Relaxed structures from a DFT study of Al at the coincidence interface of Cu(111) with two sheets of graphene

They can include metastable forms and reference structures, such as a clean host or a free molecule. Learned potentials proposed many of the starting structures, and made any amorphous part.

A periodic cell (AlC52Cu83), relaxed in r2SCAN+rVV10 with the first 38 atoms held:
136
Lattice="7.5521 4.3602 0 -7.5521 4.3602 0 0 0 22.0995" pbc="T T T"
C -0.976 0.972 15.995
C 1.734 1.643 15.992
C 3.09 1.979 15.993
C -0.589 2.314 15.988
C 0.766 2.649 15.987
C -2.912 2.985 15.992
C -1.557 3.321 15.987
C 3.477 3.32 15.992
C -5.236 3.655 15.992
C 4.833 3.656 15.995
C -3.881 3.991 15.993
C 1.154 3.991 15.98
C 2.509 4.326 15.987
C -6.204 4.662 15.993
C -1.17 4.662 15.98
C 0.186 4.997 15.978
C 5.22 4.997 15.995
C -3.493 5.333 15.992
C -2.138 5.668 15.987
C 2.897 5.668 15.988
C 4.252 6.003 15.995
C 0.573 6.339 15.98
C 1.929 6.674 15.987
C -1.75 7.01 15.988
C -0.395 7.345 15.987
C -0.008 8.686 15.992
Cu -1.072 1.363 19.25
Cu 5.219 3.543 19.25
Cu 3.962 5.725 19.25
Cu 1.446 1.365 19.251
Cu -4.851 3.544 19.251
Cu -2.331 3.541 19.253
Cu 0.188 3.544 19.256
Cu 2.705 3.545 19.253
Cu -3.59 5.722 19.251
Cu -1.074 5.722 19.256
Cu 1.443 5.726 19.256
Cu 0.183 7.905 19.253
Cu -2.327 2.092 1.224
Cu 0.191 2.092 1.227
Cu 2.708 2.09 1.227
Cu -6.105 4.273 1.227
Cu -3.587 4.27 1.225
Cu -1.068 4.272 1.228
Cu 1.449 4.272 1.226
Cu 3.966 4.271 1.224
Cu 6.482 4.272 1.225
Cu -2.328 6.45 1.227
Cu 0.188 6.453 1.228
Cu 2.706 6.452 1.225
Cu -1.067 1.366 3.275
Cu 1.449 1.365 3.281
Cu -4.847 3.545 3.276
Cu -2.325 3.545 3.275
Cu 0.194 3.547 3.277
Cu 2.709 3.543 3.275
Cu 5.225 3.542 3.275
Cu -3.585 5.721 3.278
Cu -1.068 5.725 3.281
Cu 1.448 5.726 3.275
Cu 3.967 5.725 3.271
Cu 0.187 7.907 3.278
Cu 0.185 0.638 5.332
Cu -3.59 2.817 5.317
Cu -1.065 2.819 5.325
Cu 1.448 2.815 5.332
Cu 3.963 2.807 5.325
Cu -4.85 4.993 5.332
Cu -2.329 4.992 5.333
Cu 0.188 4.998 5.333
Cu 2.702 4.994 5.316
Cu 5.223 4.994 5.316
Cu -1.075 7.175 5.332
Cu 1.438 7.179 5.325
Cu -2.325 2.091 7.354
Cu 0.194 2.094 7.38
Cu 2.711 2.087 7.38
Cu -6.106 4.271 7.381
Cu -3.586 4.268 7.374
Cu -1.064 4.27 7.381
Cu 1.453 4.272 7.374
Cu 3.967 4.269 7.356
Cu 6.483 4.271 7.372
Cu -2.328 6.447 7.381
Cu 0.19 6.454 7.381
Cu 2.707 6.451 7.357
Cu -1.06 1.367 9.412
Cu 1.452 1.365 9.415
Cu -4.848 3.549 9.419
Cu -2.322 3.548 9.415
Cu 0.194 3.546 9.414
Cu 2.709 3.535 9.416
Cu 5.232 3.536 9.415
Cu -3.583 5.721 9.415
Cu -1.066 5.724 9.415
Cu 1.444 5.724 9.417
Cu 0.192 7.907 9.413
Al 3.968 5.722 9.488
C 0.326 1.327 12.711
C 1.681 1.662 12.7
C -0.642 2.333 12.722
C -4.322 2.669 12.746
C -2.966 3.004 12.745
C 2.068 3.004 12.71
C 3.424 3.34 12.728
C -5.29 3.675 12.717
C -0.255 3.675 12.706
C 1.1 4.011 12.709
C 6.135 4.01 12.731
C -2.579 4.346 12.716
C 7.49 4.345 12.714
C -1.224 4.681 12.705
C -4.903 5.016 12.705
C -3.547 5.352 12.706
C 1.487 5.352 12.721
C -0.837 6.023 12.7
C 0.519 6.358 12.708
C -3.161 6.694 12.713
C -1.805 7.029 12.714
C 0.906 7.699 12.709
C -1.998 1.998 12.75
C 3.811 4.681 12.757
C 5.167 5.016 12.758
C 2.843 5.688 12.751
Cu 0.185 0.637 21.282
Cu -3.592 2.816 21.281
Cu -1.073 2.816 21.283
Cu 1.446 2.816 21.283
Cu 3.962 2.815 21.282
Cu -4.85 4.996 21.282
Cu -2.333 4.995 21.283
Cu 0.186 4.997 21.285
Cu 2.704 4.997 21.282
Cu 5.22 4.996 21.28
Cu -1.075 7.177 21.283
Cu 1.442 7.178 21.283

A periodic cell (AlC52Cu83), relaxed in r2SCAN+rVV10 with the first 38 atoms held:
136
Lattice="7.5521 4.3602 0 -7.5521 4.3602 0 0 0 22.0995" pbc="T T T"
C -0.976 0.972 15.995
C 1.734 1.643 15.992
C 3.09 1.979 15.993
C -0.589 2.314 15.988
C 0.766 2.649 15.987
C -2.912 2.985 15.992
C -1.557 3.321 15.987
C 3.477 3.32 15.992
C -5.236 3.655 15.992
C 4.833 3.656 15.995
C -3.881 3.991 15.993
C 1.154 3.991 15.98
C 2.509 4.326 15.987
C -6.204 4.662 15.993
C -1.17 4.662 15.98
C 0.186 4.997 15.978
C 5.22 4.997 15.995
C -3.493 5.333 15.992
C -2.138 5.668 15.987
C 2.897 5.668 15.988
C 4.252 6.003 15.995
C 0.573 6.339 15.98
C 1.929 6.674 15.987
C -1.75 7.01 15.988
C -0.395 7.345 15.987
C -0.008 8.686 15.992
Cu -1.072 1.363 19.25
Cu 5.219 3.543 19.25
Cu 3.962 5.725 19.25
Cu 1.446 1.365 19.251
Cu -4.851 3.544 19.251
Cu -2.331 3.541 19.253
Cu 0.188 3.544 19.256
Cu 2.705 3.545 19.253
Cu -3.59 5.722 19.251
Cu -1.074 5.722 19.256
Cu 1.443 5.726 19.256
Cu 0.183 7.905 19.253
Cu -2.326 2.094 1.23
Cu 0.191 2.094 1.232
Cu 2.709 2.092 1.231
Cu -6.103 4.274 1.231
Cu -3.584 4.273 1.231
Cu -1.066 4.274 1.232
Cu 1.451 4.274 1.232
Cu 3.967 4.273 1.23
Cu 6.483 4.275 1.23
Cu -2.325 6.453 1.232
Cu 0.192 6.454 1.232
Cu 2.709 6.454 1.228
Cu -1.067 1.37 3.284
Cu 1.452 1.365 3.285
Cu -4.841 3.547 3.282
Cu 0.197 3.548 3.286
Cu 2.712 3.543 3.282
Cu 5.226 3.549 3.284
Cu -2.32 3.55 3.283
Cu -3.581 5.725 3.285
Cu -1.063 5.73 3.286
Cu 1.453 5.729 3.283
Cu 3.969 5.728 3.281
Cu 0.19 7.911 3.283
Cu 0.185 0.642 5.34
Cu -3.578 2.824 5.332
Cu -1.063 2.823 5.339
Cu 1.45 2.813 5.34
Cu 3.966 2.812 5.34
Cu -4.844 5 5.339
Cu -2.321 5.001 5.34
Cu 0.19 4.999 5.34
Cu 2.708 4.99 5.332
Cu 5.226 4.999 5.337
Cu -1.073 7.183 5.34
Cu 1.441 7.184 5.333
Cu -2.309 2.096 7.39
Cu 0.197 2.096 7.392
Cu 2.714 2.095 7.394
Cu -6.104 4.286 7.394
Cu -3.575 4.286 7.393
Cu -1.064 4.275 7.395
Cu 1.447 4.264 7.395
Cu 3.978 4.264 7.391
Cu 6.49 4.275 7.392
Cu -2.322 6.454 7.392
Cu 0.182 6.455 7.395
Al 2.711 6.455 7.408
Cu -1.057 1.367 9.427
Cu 1.456 1.378 9.432
Cu -2.325 3.547 9.436
Cu 0.19 3.548 9.434
Cu 2.716 3.55 9.434
Cu 5.24 3.545 9.427
Cu -3.58 5.734 9.433
Cu -1.067 5.724 9.435
Cu 0.2 7.91 9.435
Cu -4.84 3.555 9.46
Cu 1.449 5.724 9.461
Cu 3.979 5.723 9.454
C 0.282 1.31 12.698
C 1.637 1.645 12.692
C -2.042 1.981 12.711
C -0.686 2.316 12.702
C -4.365 2.652 12.707
C -3.01 2.988 12.708
C 2.024 2.987 12.694
C 3.379 3.323 12.699
C -5.334 3.658 12.697
C -0.299 3.658 12.695
C 1.056 3.993 12.694
C 6.091 3.993 12.704
C -2.623 4.329 12.699
C 7.446 4.328 12.7
C -1.267 4.664 12.696
C 3.767 4.665 12.709
C -4.947 5 12.693
C 5.123 5 12.712
C -3.591 5.335 12.694
C 1.444 5.335 12.696
C 2.799 5.671 12.707
C -0.88 6.006 12.693
C 0.475 6.341 12.695
C -3.204 6.677 12.696
C -1.849 7.012 12.698
C 0.862 7.683 12.696
Cu 0.186 0.638 21.285
Cu -3.591 2.817 21.283
Cu -1.072 2.817 21.286
Cu 1.446 2.816 21.287
Cu 3.962 2.816 21.285
Cu -4.849 4.996 21.284
Cu -2.332 4.997 21.286
Cu 0.186 4.997 21.288
Cu 2.704 4.997 21.285
Cu 5.22 4.997 21.283
Cu -1.074 7.178 21.286
Cu 1.443 7.178 21.286

A periodic cell (AlC52Cu83), relaxed in r2SCAN+rVV10 with the first 38 atoms held:
136
Lattice="7.5521 4.3602 0 -7.5521 4.3602 0 0 0 22.0995" pbc="T T T"
C -0.976 0.972 15.995
C 1.734 1.643 15.992
C 3.09 1.979 15.993
C -0.589 2.314 15.988
C 0.766 2.649 15.987
C -2.912 2.985 15.992
C -1.557 3.321 15.987
C 3.477 3.32 15.992
C -5.236 3.655 15.992
C 4.833 3.656 15.995
C -3.881 3.991 15.993
C 1.154 3.991 15.98
C 2.509 4.326 15.987
C -6.204 4.662 15.993
C -1.17 4.662 15.98
C 0.186 4.997 15.978
C 5.22 4.997 15.995
C -3.493 5.333 15.992
C -2.138 5.668 15.987
C 2.897 5.668 15.988
C 4.252 6.003 15.995
C 0.573 6.339 15.98
C 1.929 6.674 15.987
C -1.75 7.01 15.988
C -0.395 7.345 15.987
C -0.008 8.686 15.992
Cu -1.072 1.363 19.25
Cu 5.219 3.543 19.25
Cu 3.962 5.725 19.25
Cu 1.446 1.365 19.251
Cu -4.851 3.544 19.251
Cu -2.331 3.541 19.253
Cu 0.188 3.544 19.256
Cu 2.705 3.545 19.253
Cu -3.59 5.722 19.251
Cu -1.074 5.722 19.256
Cu 1.443 5.726 19.256
Cu 0.183 7.905 19.253
Cu -2.326 2.095 1.23
Cu 0.192 2.095 1.231
Cu 2.708 2.095 1.231
Cu -6.101 4.275 1.232
Cu -3.584 4.274 1.231
Cu -1.067 4.275 1.229
Cu 1.451 4.276 1.232
Cu 3.968 4.275 1.231
Cu 6.485 4.273 1.23
Cu -2.326 6.454 1.231
Cu 0.192 6.455 1.232
Cu 2.71 6.456 1.231
Cu -1.064 1.366 3.282
Cu 1.451 1.371 3.285
Cu 5.229 3.547 3.284
Cu -4.839 3.552 3.285
Cu -2.322 3.55 3.282
Cu 0.194 3.55 3.282
Cu 2.711 3.552 3.285
Cu -3.585 5.732 3.283
Cu -1.064 5.729 3.283
Cu 1.457 5.732 3.283
Cu 3.973 5.73 3.284
Cu 0.195 7.908 3.285
Cu 0.191 0.635 5.339
Cu -3.586 2.821 5.338
Cu -1.068 2.813 5.332
Cu 1.451 2.821 5.338
Cu 3.962 2.824 5.34
Cu -4.849 5.005 5.34
Cu -2.334 5.005 5.333
Cu 0.199 5.006 5.333
Cu 2.714 5.006 5.339
Cu 5.227 4.995 5.338
Cu -1.068 7.182 5.338
Cu 1.455 7.184 5.34
Cu -2.329 2.087 7.391
Cu 0.203 2.088 7.392
Cu 2.714 2.098 7.394
Cu -6.097 4.279 7.393
Cu -3.594 4.277 7.394
Al -1.063 4.278 7.41
Cu 1.468 4.278 7.394
Cu 3.973 4.277 7.39
Cu 6.49 4.279 7.392
Cu -2.327 6.468 7.393
Cu 0.203 6.469 7.394
Cu 2.712 6.458 7.394
Cu -1.061 1.377 9.43
Cu 1.463 1.371 9.432
Cu -4.845 3.547 9.434
Cu 2.722 3.547 9.431
Cu 5.235 3.559 9.428
Cu -3.576 5.73 9.436
Cu 1.454 5.73 9.439
Cu 3.966 5.729 9.428
Cu 0.197 7.921 9.431
Cu -2.329 3.548 9.458
Cu 0.203 3.55 9.46
Cu -1.061 5.74 9.461
C 0.284 1.335 12.701
C 1.64 1.67 12.694
C -2.039 2.006 12.71
C -0.684 2.341 12.706
C -4.363 2.677 12.7
C -3.007 3.012 12.705
C 2.027 3.012 12.694
C 3.382 3.348 12.698
C -5.331 3.683 12.694
C -0.297 3.683 12.7
C 1.059 4.019 12.695
C 6.093 4.018 12.705
C -2.62 4.354 12.7
C 7.449 4.353 12.701
C -1.265 4.689 12.7
C 3.77 4.69 12.704
C -4.944 5.025 12.693
C 5.125 5.025 12.71
C -3.589 5.36 12.694
C 1.446 5.36 12.694
C 2.802 5.696 12.701
C -0.878 6.031 12.695
C 0.478 6.366 12.694
C -3.202 6.702 12.697
C -1.846 7.037 12.699
C 0.865 7.708 12.694
Cu 0.186 0.638 21.285
Cu -3.59 2.818 21.284
Cu -1.073 2.816 21.285
Cu 1.445 2.818 21.286
Cu 3.962 2.817 21.285
Cu -4.849 4.998 21.285
Cu -2.333 4.997 21.285
Cu 0.186 4.998 21.287
Cu 2.704 4.998 21.285
Cu 5.221 4.997 21.283
Cu -1.073 7.177 21.285
Cu 1.444 7.179 21.286

A periodic cell (C52Cu84), relaxed in r2SCAN+rVV10 with the first 38 atoms held:
136
Lattice="7.5521 4.3602 0 -7.5521 4.3602 0 0 0 22.0995" pbc="T T T"
C -0.976 0.972 15.995
C 1.734 1.643 15.992
C 3.09 1.979 15.993
C -0.589 2.314 15.988
C 0.766 2.649 15.987
C -2.912 2.985 15.992
C -1.557 3.321 15.987
C 3.477 3.32 15.992
C -5.236 3.655 15.992
C 4.833 3.656 15.995
C -3.881 3.991 15.993
C 1.154 3.991 15.98
C 2.509 4.326 15.987
C -6.204 4.662 15.993
C -1.17 4.662 15.98
C 0.186 4.997 15.978
C 5.22 4.997 15.995
C -3.493 5.333 15.992
C -2.138 5.668 15.987
C 2.897 5.668 15.988
C 4.252 6.003 15.995
C 0.573 6.339 15.98
C 1.929 6.674 15.987
C -1.75 7.01 15.988
C -0.395 7.345 15.987
C -0.008 8.686 15.992
Cu -1.072 1.363 19.25
Cu 5.219 3.543 19.25
Cu 3.962 5.725 19.25
Cu 1.446 1.365 19.251
Cu -4.851 3.544 19.251
Cu -2.331 3.541 19.253
Cu 0.188 3.544 19.256
Cu 2.705 3.545 19.253
Cu -3.59 5.722 19.251
Cu -1.074 5.722 19.256
Cu 1.443 5.726 19.256
Cu 0.183 7.905 19.253
Cu -2.327 2.093 1.232
Cu 0.191 2.093 1.233
Cu 2.709 2.093 1.233
Cu -6.103 4.274 1.233
Cu -3.586 4.273 1.233
Cu -1.068 4.273 1.234
Cu 1.45 4.273 1.234
Cu 3.967 4.273 1.232
Cu 6.484 4.274 1.232
Cu -2.326 6.453 1.233
Cu 0.191 6.454 1.234
Cu 2.708 6.453 1.233
Cu -1.069 1.366 3.286
Cu 1.449 1.366 3.287
Cu -4.845 3.546 3.286
Cu -2.328 3.545 3.287
Cu 0.19 3.546 3.287
Cu 2.708 3.546 3.287
Cu 5.225 3.546 3.286
Cu -3.586 5.725 3.287
Cu -1.069 5.726 3.287
Cu 1.448 5.726 3.287
Cu 3.966 5.726 3.286
Cu 0.19 7.906 3.286
Cu 0.19 0.639 5.339
Cu -3.587 2.818 5.339
Cu -1.069 2.819 5.34
Cu 1.449 2.819 5.34
Cu 3.966 2.818 5.339
Cu -4.845 4.999 5.34
Cu -2.328 4.998 5.34
Cu 0.189 4.998 5.341
Cu 2.706 4.999 5.34
Cu 5.224 4.998 5.338
Cu -1.069 7.178 5.34
Cu 1.447 7.179 5.34
Cu -2.323 2.095 7.385
Cu 0.195 2.095 7.387
Cu 2.713 2.094 7.388
Cu -6.099 4.276 7.387
Cu -3.582 4.274 7.387
Cu -1.064 4.275 7.389
Cu 1.454 4.275 7.389
Cu 3.971 4.274 7.385
Cu 6.488 4.275 7.385
Cu -2.323 6.454 7.387
Cu 0.194 6.455 7.388
Cu 2.711 6.455 7.387
Cu -1.065 1.369 9.416
Cu 1.454 1.37 9.421
Cu -4.842 3.548 9.422
Cu -2.326 3.547 9.42
Cu 0.194 3.548 9.421
Cu 2.713 3.546 9.42
Cu 5.231 3.547 9.416
Cu -3.581 5.727 9.422
Cu -1.063 5.728 9.422
Cu 1.453 5.727 9.422
Cu 3.969 5.726 9.417
Cu 0.195 7.91 9.419
C 0.011 0.025 12.691
C 0.399 1.367 12.688
C 1.754 1.703 12.682
C -1.924 2.038 12.695
C -0.569 2.373 12.69
C -4.248 2.709 12.687
C -2.892 3.045 12.689
C 2.142 3.045 12.683
C 3.497 3.38 12.689
C -5.217 3.715 12.682
C -0.182 3.715 12.681
C 1.174 4.051 12.681
C 6.208 4.05 12.696
C -2.506 4.386 12.683
C -1.15 4.722 12.682
C 3.885 4.722 12.694
C -4.829 5.057 12.681
C 5.24 5.057 12.699
C -3.474 5.393 12.681
C 1.561 5.393 12.681
C 2.917 5.728 12.688
C -0.763 6.063 12.682
C 0.592 6.398 12.682
C -3.087 6.734 12.687
C -1.732 7.069 12.69
C 0.98 7.74 12.684
Cu 0.186 0.638 21.285
Cu -3.591 2.817 21.285
Cu -1.073 2.816 21.286
Cu 1.445 2.817 21.287
Cu 3.962 2.816 21.285
Cu -4.849 4.997 21.285
Cu -2.332 4.996 21.286
Cu 0.185 4.997 21.289
Cu 2.703 4.997 21.286
Cu 5.22 4.997 21.283
Cu -1.074 7.177 21.286
Cu 1.444 7.178 21.286

A slab (AlC52Cu83), relaxed in r2SCAN+rVV10 with the first 38 atoms held:
136
Lattice="7.5521 4.3602 0 -7.5521 4.3602 0 0 0 31.86" pbc="T T F"
C -0.976 0.972 9.832
C 1.734 1.643 9.83
C 3.09 1.979 9.83
C -0.589 2.314 9.825
C 0.766 2.649 9.824
C -2.912 2.985 9.829
C -1.557 3.321 9.824
C 3.477 3.32 9.829
C -5.236 3.655 9.83
C 4.833 3.656 9.832
C -3.881 3.991 9.83
C 1.154 3.991 9.818
C 2.509 4.326 9.824
C -6.204 4.662 9.83
C -1.17 4.662 9.818
C 0.186 4.997 9.815
C 5.22 4.997 9.832
C -3.493 5.333 9.83
C -2.138 5.668 9.824
C 2.897 5.668 9.825
C 4.252 6.003 9.832
C 0.573 6.339 9.818
C 1.929 6.674 9.824
C -1.75 7.01 9.825
C -0.395 7.345 9.824
C -0.008 8.686 9.829
Cu -1.072 1.363 13.087
Cu 1.446 1.365 13.088
Cu -4.851 3.544 13.088
Cu -2.331 3.541 13.09
Cu 0.188 3.544 13.093
Cu 2.705 3.545 13.09
Cu 5.219 3.543 13.087
Cu -3.59 5.722 13.088
Cu -1.074 5.722 13.093
Cu 1.443 5.726 13.093
Cu 3.962 5.725 13.087
Cu 0.183 7.905 13.09
C 0.368 1.26 6.468
C 1.723 1.596 6.468
C -1.956 1.931 6.468
C -0.6 2.267 6.468
C -4.28 2.602 6.468
C -2.924 2.938 6.468
C 2.111 2.938 6.467
C 3.466 3.273 6.468
C -5.248 3.609 6.468
C -0.213 3.608 6.466
C 1.142 3.944 6.466
C 6.177 3.944 6.468
C -2.537 4.279 6.467
C -1.181 4.615 6.466
C 3.853 4.615 6.468
C -4.86 4.95 6.468
C 5.209 4.95 6.469
C -3.505 5.286 6.468
C 1.53 5.285 6.466
C 2.885 5.621 6.468
C -0.794 5.956 6.466
C 0.562 6.292 6.466
C -3.118 6.627 6.468
C -1.762 6.963 6.467
C 0.949 7.633 6.467
C -0.019 8.64 6.468
Cu 0.186 0.637 15.126
Cu -3.591 2.817 15.126
Cu -1.073 2.817 15.128
Cu 1.445 2.817 15.128
Cu 3.962 2.817 15.126
Cu -4.85 4.997 15.126
Cu -2.333 4.996 15.128
Cu 0.185 4.997 15.13
Cu 2.704 4.998 15.128
Cu 5.221 4.997 15.125
Cu -1.074 7.177 15.127
Cu 1.444 7.178 15.128
Cu -2.327 2.093 17.176
Cu 0.191 2.093 17.177
Cu 2.708 2.093 17.177
Cu -6.103 4.274 17.178
Cu -3.587 4.274 17.178
Cu -1.069 4.274 17.178
Cu 1.45 4.274 17.177
Cu 3.968 4.273 17.177
Cu 6.484 4.273 17.177
Cu -2.327 6.454 17.178
Cu 0.191 6.454 17.178
Cu 2.708 6.455 17.178
Cu -1.066 1.367 19.233
Cu 1.451 1.367 19.235
Cu -4.842 3.548 19.238
Cu -2.326 3.548 19.234
Cu 0.193 3.548 19.232
Cu 2.711 3.549 19.235
Cu 5.227 3.548 19.237
Cu -3.585 5.729 19.236
Cu -1.067 5.728 19.235
Cu 1.452 5.728 19.235
Cu 3.97 5.729 19.235
Cu 0.192 7.907 19.236
Cu 0.19 0.636 21.292
Cu -3.586 2.821 21.295
Cu -1.07 2.819 21.286
Cu 1.449 2.819 21.288
Cu 3.965 2.821 21.296
Cu -4.846 4.999 21.296
Cu -2.33 5.001 21.292
Cu 0.19 5 21.288
Cu 2.71 5.001 21.293
Cu 5.226 4.999 21.295
Cu -1.07 7.179 21.296
Cu 1.449 7.178 21.296
Cu -2.32 2.097 23.343
Cu 0.195 2.1 23.343
Cu 2.711 2.096 23.345
Cu -3.579 4.277 23.349
Cu -1.06 4.274 23.343
Cu 1.451 4.274 23.342
Cu 3.97 4.277 23.349
Cu 6.49 4.277 23.349
Cu 0.195 6.455 23.345
Cu 2.713 6.455 23.349
Cu -6.1 4.277 23.35
Cu -2.322 6.454 23.35
Cu -1.066 1.365 25.398
Cu 1.458 1.365 25.4
Cu -2.327 3.549 25.398
Cu 2.72 3.55 25.398
Cu 5.231 3.55 25.384
Cu -4.839 3.55 25.384
Cu -3.58 5.73 25.385
Cu -1.065 5.735 25.4
Cu 1.458 5.736 25.398
Cu 3.973 5.73 25.383
Cu 0.196 7.91 25.385
Al 0.197 3.551 25.548

A slab (AlC52Cu83), relaxed in r2SCAN+rVV10 with the first 38 atoms held:
136
Lattice="7.5521 4.3602 0 -7.5521 4.3602 0 0 0 31.86" pbc="T T F"
C -0.976 0.972 9.832
C 1.734 1.643 9.83
C 3.09 1.979 9.83
C -0.589 2.314 9.825
C 0.766 2.649 9.824
C -2.912 2.985 9.829
C -1.557 3.321 9.824
C 3.477 3.32 9.829
C -5.236 3.655 9.83
C 4.833 3.656 9.832
C -3.881 3.991 9.83
C 1.154 3.991 9.818
C 2.509 4.326 9.824
C -6.204 4.662 9.83
C -1.17 4.662 9.818
C 0.186 4.997 9.815
C 5.22 4.997 9.832
C -3.493 5.333 9.83
C -2.138 5.668 9.824
C 2.897 5.668 9.825
C 4.252 6.003 9.832
C 0.573 6.339 9.818
C 1.929 6.674 9.824
C -1.75 7.01 9.825
C -0.395 7.345 9.824
C -0.008 8.686 9.829
Cu -1.072 1.363 13.087
Cu 1.446 1.365 13.088
Cu -4.851 3.544 13.088
Cu -2.331 3.541 13.09
Cu 0.188 3.544 13.093
Cu 2.705 3.545 13.09
Cu 5.219 3.543 13.087
Cu -3.59 5.722 13.088
Cu -1.074 5.722 13.093
Cu 1.443 5.726 13.093
Cu 3.962 5.725 13.087
Cu 0.183 7.905 13.09
C -0.015 0.038 6.467
C 0.373 1.379 6.466
C 1.728 1.715 6.466
C -1.951 2.05 6.467
C -0.595 2.386 6.466
C -4.275 2.721 6.466
C -2.919 3.057 6.467
C 2.116 3.056 6.466
C 3.471 3.392 6.466
C -5.243 3.727 6.466
C -0.208 3.727 6.465
C 1.147 4.063 6.465
C 6.182 4.063 6.467
C -2.532 4.398 6.466
C -1.176 4.734 6.465
C 3.858 4.733 6.467
C -4.856 5.069 6.467
C 5.214 5.069 6.467
C -3.5 5.404 6.466
C 1.535 5.404 6.465
C 2.89 5.74 6.466
C -0.789 6.075 6.465
C 0.566 6.41 6.465
C -3.113 6.746 6.466
C -1.757 7.081 6.466
C 0.954 7.752 6.466
Cu 0.185 0.638 15.127
Cu -3.591 2.817 15.126
Cu -1.073 2.816 15.128
Cu 1.446 2.816 15.129
Cu 3.962 2.816 15.127
Cu -4.849 4.996 15.127
Cu -2.332 4.996 15.128
Cu 0.186 4.997 15.13
Cu 2.703 4.997 15.127
Cu 5.22 4.997 15.125
Cu -1.074 7.178 15.128
Cu 1.443 7.178 15.128
Cu -2.326 2.094 17.177
Cu 0.191 2.094 17.178
Cu 2.709 2.092 17.178
Cu -6.103 4.274 17.177
Cu -3.584 4.273 17.177
Cu -1.066 4.274 17.179
Cu 1.451 4.274 17.178
Cu 3.967 4.273 17.177
Cu 6.483 4.275 17.177
Cu -2.326 6.453 17.178
Cu 0.192 6.454 17.178
Cu 2.709 6.454 17.175
Cu -1.067 1.37 19.236
Cu 1.452 1.365 19.236
Cu -4.841 3.547 19.234
Cu 0.197 3.548 19.237
Cu 2.712 3.544 19.234
Cu 5.226 3.549 19.236
Cu -2.32 3.55 19.235
Cu -3.581 5.726 19.237
Cu -1.063 5.731 19.237
Cu 1.453 5.729 19.234
Cu 3.969 5.729 19.233
Cu 0.19 7.911 19.234
Cu 0.186 0.642 21.296
Cu -3.578 2.824 21.29
Cu -1.063 2.823 21.296
Cu 1.45 2.814 21.297
Cu 3.967 2.814 21.296
Cu -4.844 5.001 21.295
Cu -2.321 5.002 21.296
Cu 0.19 4.999 21.295
Cu 2.708 4.992 21.29
Cu 5.226 4.999 21.295
Cu -1.072 7.183 21.297
Cu 1.442 7.184 21.29
Cu -2.309 2.096 23.356
Cu 0.196 2.096 23.354
Cu 2.714 2.096 23.356
Cu -6.103 4.286 23.355
Cu -3.574 4.287 23.356
Cu -1.064 4.275 23.357
Cu 1.447 4.264 23.356
Cu 3.978 4.266 23.355
Cu 6.49 4.276 23.356
Cu -2.322 6.456 23.354
Cu 0.182 6.455 23.356
Al 2.712 6.455 23.375
Cu -1.057 1.365 25.399
Cu 1.456 1.377 25.398
Cu -2.324 3.548 25.407
Cu 0.189 3.547 25.402
Cu 5.238 3.546 25.398
Cu -4.838 3.556 25.431
Cu 2.714 3.553 25.404
Cu -3.581 5.736 25.399
Cu -1.068 5.724 25.402
Cu 1.449 5.726 25.432
Cu 3.979 5.726 25.431
Cu 0.199 7.908 25.403
